Relaxed structures from a DFT study of Ta on Al's site at the 1/2⟨110⟩ 60° dislocation in Al (Fm-3m)

They can include metastable forms and reference structures, such as a clean host or a free molecule. Learned potentials proposed many of the starting structures, and made any amorphous part.

The defect in the dipole's cell (Al629Ta), relaxed in PBEsol with the first 426 atoms held:
630
Lattice="43.3893 0 -0.7098 1.2841 27.7781 0.7352 0 0 8.5178" pbc="T T T"
Al 42.283 10.453 -0.291
Al 39.009 12.646 -0.262
Al 24.313 5.518 -0.17
Al 40.767 8.048 -0.192
Al 37.442 10.248 -0.186
Al 34.174 12.468 -0.155
Al 36.067 0.99 -0.058
Al 32.639 3.179 -0.118
Al 37.671 3.33 -0.068
Al 29.294 5.449 -0.14
Al 34.268 5.519 -0.109
Al 39.254 5.678 -0.104
Al 26.018 7.792 -0.125
Al 30.944 7.769 -0.119
Al 21.109 7.94 -0.125
Al 35.867 7.873 -0.133
Al 27.684 10.086 -0.096
Al 32.569 10.109 -0.125
Al 22.811 10.21 -0.08
Al 41.154 1.187 -0.003
Al 42.734 3.523 -0.03
Al 2.209 8.272 0.344
Al 3.698 10.674 0.251
Al 0.896 5.864 0.652
Al 2.873 1.386 0.794
Al 4.491 3.717 0.83
Al 39.265 24.295 0.781
Al 44.328 24.488 0.819
Al 40.845 26.63 0.753
Al 41.233 19.77 0.943
Al 42.745 22.14 0.854
Al 8.019 1.49 0.991
Al 42.991 15.171 1.014
Al 39.718 17.365 1.043
Al 13.153 1.408 1.09
Al 9.747 3.768 1.118
Al 6.125 5.994 1.135
Al 41.42 12.756 1.096
Al 38.171 14.949 1.142
Al 14.944 3.61 1.175
Al 21.814 5.596 1.242
Al 43.195 8.152 1.166
Al 39.868 10.345 1.187
Al 36.594 12.546 1.214
Al 35.153 3.246 1.332
Al 26.805 5.466 1.262
Al 31.78 5.468 1.298
Al 36.758 5.592 1.316
Al 16.768 5.804 1.251
Al 41.759 5.77 1.322
Al 11.492 6.012 1.274
Al 28.48 7.762 1.299
Al 33.406 7.808 1.298
Al 23.559 7.853 1.292
Al 18.676 8.045 1.302
Al 38.322 7.954 1.264
Al 13.914 8.303 1.338
Al 25.244 10.131 1.331
Al 30.127 10.079 1.312
Al 35.008 10.167 1.269
Al 38.609 1.086 1.392
Al 40.196 3.424 1.367
Al 9.278 8.399 1.398
Al 20.391 10.314 1.353
Al 15.6 10.571 1.396
Al 17.28 12.84 1.433
Al 10.841 10.766 1.463
Al 12.485 13.056 1.479
Al 14.131 15.335 1.505
Al 9.285 15.421 1.545
Al 15.8 17.611 1.541
Al 2.543 26.828 1.519
Al 4.59 8.361 1.597
Al 6.091 10.733 1.584
Al 7.673 13.087 1.55
Al 4.438 15.35 1.617
Al 1.169 17.57 1.647
Al 6.042 17.709 1.586
Al 10.927 17.733 1.557
Al 2.744 19.945 1.594
Al 12.593 20.028 1.586
Al 7.667 20.05 1.58
Al 4.342 22.299 1.57
Al 14.298 22.302 1.631
Al 9.317 22.37 1.6
Al 5.97 24.639 1.578
Al 7.621 26.969 1.622
Al 2.851 12.971 1.67
Al 16.026 24.549 1.694
Al 10.992 24.67 1.651
Al 12.698 26.944 1.728
Al 1.298 10.569 1.763
Al 1.9 3.621 2.147
Al 38.295 26.529 2.14
Al 0.314 1.288 2.159
Al 3.465 5.945 2.217
Al 41.802 24.394 2.223
Al 43.389 26.731 2.198
Al 5.437 1.463 2.298
Al 43.678 19.864 2.326
Al 40.24 22.048 2.268
Al 7.12 3.751 2.441
Al 43.83 12.869 2.449
Al 42.132 17.473 2.403
Al 38.805 19.665 2.425
Al 15.714 1.298 2.523
Al 10.59 1.477 2.476
Al 42.283 10.453 2.548
Al 40.58 15.061 2.495
Al 17.508 3.488 2.596
Al 12.357 3.721 2.583
Al 40.767 8.048 2.648
Al 39.009 12.646 2.577
Al 32.639 3.179 2.722
Al 29.294 5.449 2.7
Al 24.312 5.518 2.669
Al 34.268 5.519 2.73
Al 19.304 5.694 2.663
Al 39.254 5.678 2.736
Al 14.176 5.92 2.684
Al 8.78 6.023 2.666
Al 26.018 7.792 2.714
Al 30.943 7.769 2.72
Al 21.109 7.94 2.714
Al 35.867 7.873 2.706
Al 16.274 8.166 2.736
Al 27.684 10.086 2.743
Al 32.569 10.109 2.714
Al 37.442 10.248 2.653
Al 34.174 12.468 2.684
Al 36.067 0.99 2.781
Al 41.154 1.187 2.837
Al 37.671 3.33 2.771
Al 42.734 3.523 2.809
Al 11.592 8.408 2.785
Al 22.811 10.21 2.76
Al 17.988 10.436 2.791
Al 13.221 10.698 2.846
Al 19.672 12.708 2.832
Al 6.946 8.365 2.88
Al 8.466 10.761 2.934
Al 14.886 12.964 2.875
Al 10.078 13.096 2.929
Al 16.541 15.235 2.907
Al 11.711 15.399 2.942
Al 5.264 13.044 3.023
Al 6.861 15.402 2.995
Al 3.602 17.651 3.031
Al 8.484 17.739 2.988
Al 13.367 17.689 2.969
Al 5.204 20.01 3.003
Al 15.051 19.967 3.008
Al 10.131 20.057 3.002
Al 1.852 22.226 2.984
Al 6.83 22.35 3.002
Al 11.806 22.353 3.037
Al 3.457 24.572 2.968
Al 8.481 24.676 3.034
Al 5.082 26.911 2.983
Al 3.698 10.674 3.091
Al 2.017 15.271 3.087
Al 13.506 24.626 3.097
Al 10.161 26.978 3.105
Al 2.209 8.272 3.184
Al 15.237 26.868 3.173
Al 0.896 5.864 3.491
Al 2.873 1.386 3.633
Al 39.265 24.295 3.62
Al 40.845 26.63 3.592
Al 4.491 3.717 3.669
Al 42.745 22.14 3.694
Al 44.328 24.488 3.658
Al 8.019 1.49 3.83
Al 41.233 19.77 3.782
Al 13.153 1.408 3.929
Al 41.42 12.756 3.935
Al 42.991 15.171 3.853
Al 39.718 17.365 3.882
Al 14.944 3.61 4.014
Al 9.747 3.768 3.958
Al 6.125 5.994 3.974
Al 43.195 8.152 4.005
Al 39.868 10.345 4.027
Al 38.171 14.949 3.981
Al 26.805 5.466 4.102
Al 31.78 5.468 4.137
Al 21.814 5.596 4.082
Al 16.768 5.804 4.09
Al 11.492 6.012 4.114
Al 28.48 7.762 4.138
Al 33.406 7.808 4.137
Al 23.559 7.853 4.131
Al 18.676 8.045 4.142
Al 38.322 7.954 4.104
Al 35.008 10.167 4.108
Al 36.594 12.546 4.053
Al 38.609 1.086 4.231
Al 35.153 3.246 4.171
Al 40.196 3.424 4.206
Al 36.758 5.592 4.155
Al 41.759 5.77 4.161
Al 13.914 8.303 4.177
Al 9.278 8.399 4.238
Al 25.244 10.131 4.17
Al 30.127 10.079 4.152
Al 20.391 10.314 4.192
Al 15.6 10.571 4.235
Al 10.841 10.766 4.302
Al 17.28 12.84 4.272
Al 12.485 13.056 4.318
Al 14.131 15.335 4.344
Al 4.59 8.361 4.436
Al 6.091 10.733 4.423
Al 7.673 13.087 4.389
Al 9.285 15.421 4.384
Al 15.8 17.611 4.38
Al 6.042 17.709 4.425
Al 10.927 17.733 4.397
Al 2.744 19.945 4.433
Al 12.593 20.028 4.425
Al 7.667 20.05 4.419
Al 4.342 22.299 4.409
Al 9.317 22.37 4.44
Al 5.97 24.639 4.417
Al 2.543 26.828 4.358
Al 2.851 12.971 4.509
Al 4.438 15.35 4.456
Al 1.169 17.57 4.487
Al 14.298 22.302 4.47
Al 16.026 24.549 4.533
Al 10.992 24.67 4.49
Al 7.621 26.969 4.461
Al 1.298 10.569 4.602
Al 12.698 26.944 4.567
Al 0.314 1.288 4.998
Al 1.9 3.621 4.986
Al 38.295 26.529 4.98
Al 43.389 26.731 5.037
Al 5.437 1.463 5.137
Al 3.465 5.945 5.056
Al 40.24 22.048 5.107
Al 41.802 24.394 5.062
Al 42.132 17.473 5.243
Al 43.678 19.864 5.165
Al 10.59 1.477 5.316
Al 7.12 3.751 5.281
Al 43.83 12.869 5.289
Al 40.58 15.061 5.334
Al 38.805 19.665 5.265
Al 15.714 1.298 5.362
Al 17.508 3.488 5.436
Al 12.357 3.721 5.422
Al 42.283 10.453 5.387
Al 39.009 12.646 5.417
Al 29.294 5.449 5.539
Al 24.312 5.518 5.508
Al 19.304 5.694 5.502
Al 14.176 5.92 5.523
Al 8.78 6.023 5.506
Al 35.867 7.873 5.545
Al 40.767 8.048 5.487
Al 37.442 10.248 5.493
Al 34.174 12.468 5.523
Al 36.067 0.99 5.62
Al 32.639 3.179 5.561
Al 37.671 3.33 5.61
Al 42.734 3.523 5.648
Al 34.268 5.519 5.57
Al 39.254 5.678 5.575
Al 26.018 7.792 5.553
Al 30.944 7.769 5.56
Al 21.109 7.94 5.553
Al 16.274 8.166 5.576
Al 11.592 8.408 5.624
Al 27.684 10.086 5.582
Al 32.569 10.109 5.554
Al 22.811 10.21 5.599
Al 17.988 10.436 5.63
Al 41.154 1.187 5.676
Al 6.946 8.365 5.72
Al 13.221 10.698 5.685
Al 19.672 12.708 5.671
Al 14.886 12.964 5.714
Al 16.541 15.235 5.746
Al 8.466 10.761 5.773
Al 10.078 13.096 5.768
Al 6.861 15.402 5.835
Al 11.711 15.399 5.781
Al 8.484 17.739 5.827
Al 13.367 17.689 5.809
Al 5.204 20.01 5.842
Al 15.051 19.967 5.847
Al 10.131 20.057 5.841
Al 1.852 22.226 5.823
Al 6.83 22.35 5.841
Al 3.457 24.572 5.807
Al 5.082 26.911 5.823
Al 3.698 10.674 5.93
Al 5.264 13.044 5.863
Al 2.017 15.271 5.926
Al 3.602 17.651 5.871
Al 11.806 22.353 5.877
Al 13.506 24.626 5.936
Al 8.481 24.676 5.873
Al 10.161 26.978 5.945
Al 2.209 8.272 6.023
Al 15.237 26.868 6.012
Al 0.896 5.864 6.33
Al 40.845 26.63 6.432
Al 2.873 1.386 6.472
Al 4.491 3.717 6.508
Al 42.745 22.14 6.533
Al 39.265 24.295 6.459
Al 44.328 24.488 6.497
Al 41.233 19.77 6.622
Al 8.019 1.49 6.669
Al 42.991 15.171 6.692
Al 39.718 17.365 6.722
Al 13.153 1.408 6.769
Al 9.747 3.768 6.797
Al 6.125 5.994 6.814
Al 43.195 8.152 6.845
Al 41.42 12.756 6.775
Al 38.171 14.949 6.82
Al 14.944 3.61 6.853
Al 26.805 5.466 6.941
Al 21.814 5.596 6.921
Al 16.768 5.804 6.929
Al 38.322 7.954 6.943
Al 35.008 10.167 6.948
Al 39.868 10.345 6.866
Al 36.594 12.546 6.893
Al 35.153 3.246 7.01
Al 40.196 3.424 7.046
Al 31.78 5.468 6.976
Al 36.758 5.592 6.995
Al 41.759 5.77 7
Al 11.493 6.012 6.953
Al 28.48 7.762 6.977
Al 33.406 7.808 6.976
Al 23.559 7.853 6.971
Al 18.676 8.045 6.981
Al 13.914 8.303 7.016
Al 25.244 10.131 7.01
Al 30.127 10.079 6.991
Al 20.391 10.314 7.032
Al 38.609 1.086 7.071
Al 9.278 8.399 7.077
Al 15.6 10.571 7.074
Al 10.841 10.766 7.142
Al 17.28 12.84 7.112
Al 7.673 13.087 7.228
Al 12.485 13.056 7.157
Al 14.131 15.335 7.183
Al 9.285 15.421 7.223
Al 15.8 17.611 7.219
Al 10.927 17.733 7.236
Al 4.342 22.299 7.248
Al 2.543 26.828 7.197
Al 4.59 8.361 7.275
Al 6.091 10.733 7.262
Al 2.851 12.971 7.348
Al 4.438 15.35 7.295
Al 1.169 17.57 7.326
Al 6.042 17.709 7.265
Al 2.744 19.945 7.273
Al 12.593 20.028 7.264
Al 7.667 20.05 7.258
Al 14.298 22.302 7.31
Al 9.317 22.37 7.279
Al 5.97 24.639 7.256
Al 10.992 24.67 7.33
Al 7.621 26.969 7.301
Al 1.298 10.569 7.442
Al 16.026 24.549 7.372
Al 12.698 26.944 7.406
Al 0.314 1.288 7.838
Al 1.9 3.621 7.826
Al 38.295 26.529 7.819
Al 3.465 5.945 7.895
Al 40.24 22.048 7.947
Al 41.802 24.394 7.901
Al 43.389 26.731 7.876
Al 5.437 1.463 7.977
Al 43.678 19.864 8.005
Al 7.12 3.751 8.12
Al 43.83 12.869 8.128
Al 42.132 17.473 8.082
Al 38.805 19.665 8.104
Al 15.714 1.298 8.202
Al 10.59 1.477 8.155
Al 40.58 15.061 8.174
Al 17.508 3.488 8.275
Al 12.357 3.721 8.262
Al 19.304 5.694 8.341
Al 8.78 6.023 8.345
Al 14.176 5.92 8.362
Al 16.274 8.166 8.415
Al 11.592 8.408 8.464
Al 17.988 10.436 8.47
Al 13.221 10.698 8.524
Al 19.672 12.708 8.511
Al 6.946 8.365 8.559
Al 8.466 10.761 8.613
Al 14.886 12.964 8.553
Al 10.078 13.096 8.607
Al 16.541 15.235 8.586
Al 11.711 15.399 8.621
Al 13.367 17.689 8.648
Al 3.457 24.572 8.647
Al 5.264 13.044 8.702
Al 6.861 15.402 8.674
Al 3.602 17.651 8.71
Al 8.484 17.739 8.667
Al 5.204 20.01 8.681
Al 15.051 19.967 8.687
Al 10.131 20.057 8.68
Al 1.852 22.226 8.663
Al 6.83 22.35 8.681
Al 11.806 22.353 8.716
Al 8.481 24.676 8.713
Al 5.082 26.911 8.662
Al 2.017 15.271 8.766
Al 13.506 24.626 8.776
Al 10.161 26.978 8.784
Al 15.237 26.868 8.852
Al 25.908 0.86 -0.285
Al 20.832 1.052 -0.311
Al 30.987 0.843 -0.177
Al 27.613 3.149 -0.2
Al 22.584 3.27 -0.238
Al 29.327 12.396 -0.08
Al 30.941 14.734 -0.077
Al 24.484 12.483 -0.042
Al 26.128 14.783 -0.01
Al 29.242 19.492 0.095
Al 24.776 19.577 0.143
Ta 27.091 21.716 0.194
Al 32.384 21.834 0.291
Al 28.791 24.029 0.306
Al 23.656 24.218 0.287
Al 30.583 26.325 0.437
Al 25.458 26.384 0.36
Al 34.078 24.079 0.626
Al 35.734 26.424 0.662
Al 37.709 21.951 0.802
Al 23.377 0.947 1.115
Al 18.276 1.174 1.107
Al 36.395 19.543 1.124
Al 28.444 0.845 1.168
Al 25.101 3.196 1.193
Al 20.054 3.37 1.177
Al 34.901 17.152 1.216
Al 33.522 0.899 1.309
Al 30.125 3.142 1.257
Al 31.752 12.419 1.307
Al 33.347 14.783 1.285
Al 26.902 12.424 1.36
Al 22.073 12.59 1.393
Al 28.533 14.733 1.38
Al 23.729 14.858 1.431
Al 30.136 17.079 1.373
Al 31.611 19.498 1.448
Al 18.943 15.117 1.47
Al 25.39 17.148 1.467
Al 20.623 17.394 1.516
Al 27.005 19.389 1.614
Al 22.377 19.671 1.563
Al 17.503 19.881 1.586
Al 29.664 21.801 1.645
Al 24.535 21.899 1.62
Al 19.32 22.125 1.636
Al 26.291 24.057 1.674
Al 21.112 24.331 1.705
Al 31.408 24.037 1.805
Al 28.016 26.337 1.796
Al 22.899 26.517 1.779
Al 17.788 26.759 1.767
Al 33.163 26.337 1.98
Al 35.145 21.87 2.071
Al 36.712 24.197 2.145
Al 20.833 1.051 2.531
Al 37.309 17.249 2.541
Al 25.909 0.886 2.551
Al 27.616 3.153 2.637
Al 22.585 3.269 2.601
Al 35.759 14.849 2.635
Al 30.996 0.851 2.659
Al 32.511 17.101 2.724
Al 34.009 19.464 2.714
Al 29.326 12.396 2.756
Al 24.48 12.483 2.797
Al 30.94 14.737 2.756
Al 26.128 14.763 2.826
Al 21.332 14.981 2.871
Al 27.774 17.04 2.853
Al 23.006 17.243 2.915
Al 18.219 17.506 2.951
Al 29.344 19.392 2.964
Al 24.668 19.489 3.005
Al 19.937 19.774 2.995
Al 27.15 21.808 3.017
Al 32.484 21.838 3.131
Al 21.853 22.018 3.052
Al 16.803 22.225 3.058
Al 23.715 24.183 3.113
Al 18.564 24.444 3.124
Al 28.89 24.101 3.178
Al 25.466 26.404 3.201
Al 20.346 26.638 3.189
Al 30.604 26.348 3.275
Al 34.131 24.103 3.461
Al 35.739 26.432 3.501
Al 37.708 21.953 3.645
Al 18.275 1.174 3.947
Al 23.377 0.944 3.958
Al 28.454 0.856 4.011
Al 25.103 3.194 4.033
Al 20.052 3.371 4.015
Al 36.395 19.546 3.967
Al 30.13 3.145 4.098
Al 31.75 12.417 4.145
Al 33.346 14.782 4.125
Al 34.911 17.146 4.058
Al 33.53 0.905 4.151
Al 26.899 12.42 4.202
Al 22.071 12.584 4.233
Al 28.535 14.715 4.221
Al 30.147 17.05 4.219
Al 23.726 14.855 4.273
Al 18.94 15.113 4.31
Al 25.387 17.105 4.313
Al 31.678 19.479 4.289
Al 20.625 17.388 4.357
Al 27.001 19.433 4.389
Al 22.322 19.654 4.416
Al 17.51 19.884 4.428
Al 29.788 21.81 4.471
Al 24.478 21.883 4.459
Al 19.322 22.126 4.478
Al 26.31 24.092 4.528
Al 21.122 24.33 4.541
Al 31.5 24.074 4.645
Al 28.031 26.381 4.634
Al 22.915 26.506 4.612
Al 17.785 26.761 4.605
Al 33.174 26.353 4.821
Al 35.128 21.873 4.914
Al 36.7 24.194 4.988
Al 25.908 0.879 5.396
Al 20.835 1.052 5.365
Al 22.585 3.269 5.442
Al 37.311 17.248 5.383
Al 30.996 0.853 5.505
Al 27.615 3.152 5.481
Al 35.76 14.85 5.475
Al 29.327 12.396 5.6
Al 24.48 12.482 5.638
Al 30.94 14.732 5.604
Al 32.517 17.097 5.567
Al 34.019 19.459 5.57
Al 26.127 14.756 5.673
Al 21.33 14.982 5.714
Al 27.771 17.042 5.681
Al 29.346 19.392 5.737
Al 23.005 17.24 5.764
Al 18.219 17.508 5.79
Al 24.667 19.488 5.801
Al 19.938 19.777 5.85
Al 27.147 21.829 5.89
Al 21.853 22.017 5.894
Al 16.803 22.225 5.898
Al 32.464 21.827 5.983
Al 28.893 24.11 5.965
Al 23.707 24.187 5.96
Al 18.566 24.443 5.959
Al 25.47 26.398 6.042
Al 20.344 26.64 6.026
Al 30.608 26.354 6.115
Al 34.106 24.1 6.306
Al 35.737 26.43 6.343
Al 37.702 21.954 6.482
Al 23.382 0.94 6.795
Al 18.275 1.176 6.784
Al 36.399 19.547 6.81
Al 28.447 0.844 6.854
Al 30.128 3.144 6.937
Al 25.103 3.191 6.875
Al 20.055 3.369 6.855
Al 34.906 17.151 6.903
Al 33.523 0.899 6.99
Al 26.901 12.418 7.042
Al 31.752 12.419 6.987
Al 33.348 14.781 6.966
Al 22.073 12.589 7.074
Al 28.534 14.723 7.064
Al 23.729 14.854 7.114
Al 30.141 17.061 7.052
Al 31.611 19.502 7.142
Al 18.943 15.118 7.151
Al 25.39 17.142 7.157
Al 20.625 17.394 7.198
Al 27.007 19.407 7.157
Al 22.376 19.674 7.267
Al 17.504 19.881 7.269
Al 29.665 21.819 7.285
Al 24.539 21.913 7.295
Al 19.319 22.125 7.322
Al 26.295 24.071 7.388
Al 21.11 24.331 7.382
Al 22.894 26.52 7.449
Al 17.787 26.759 7.444
Al 31.401 24.045 7.483
Al 28.025 26.338 7.472
Al 33.159 26.337 7.665
Al 35.117 21.876 7.751
Al 36.702 24.195 7.828
Al 37.31 17.248 8.221
Al 35.758 14.85 8.314
Al 32.501 17.113 8.402
Al 33.989 19.48 8.403
Al 27.775 17.067 8.526
Al 21.335 14.991 8.552
Al 23.013 17.26 8.596
Al 18.219 17.511 8.629
Al 19.956 19.784 8.682
Al 21.914 22.026 8.73
Al 16.798 22.226 8.738
Al 18.568 24.444 8.801
Al 20.335 26.646 8.868
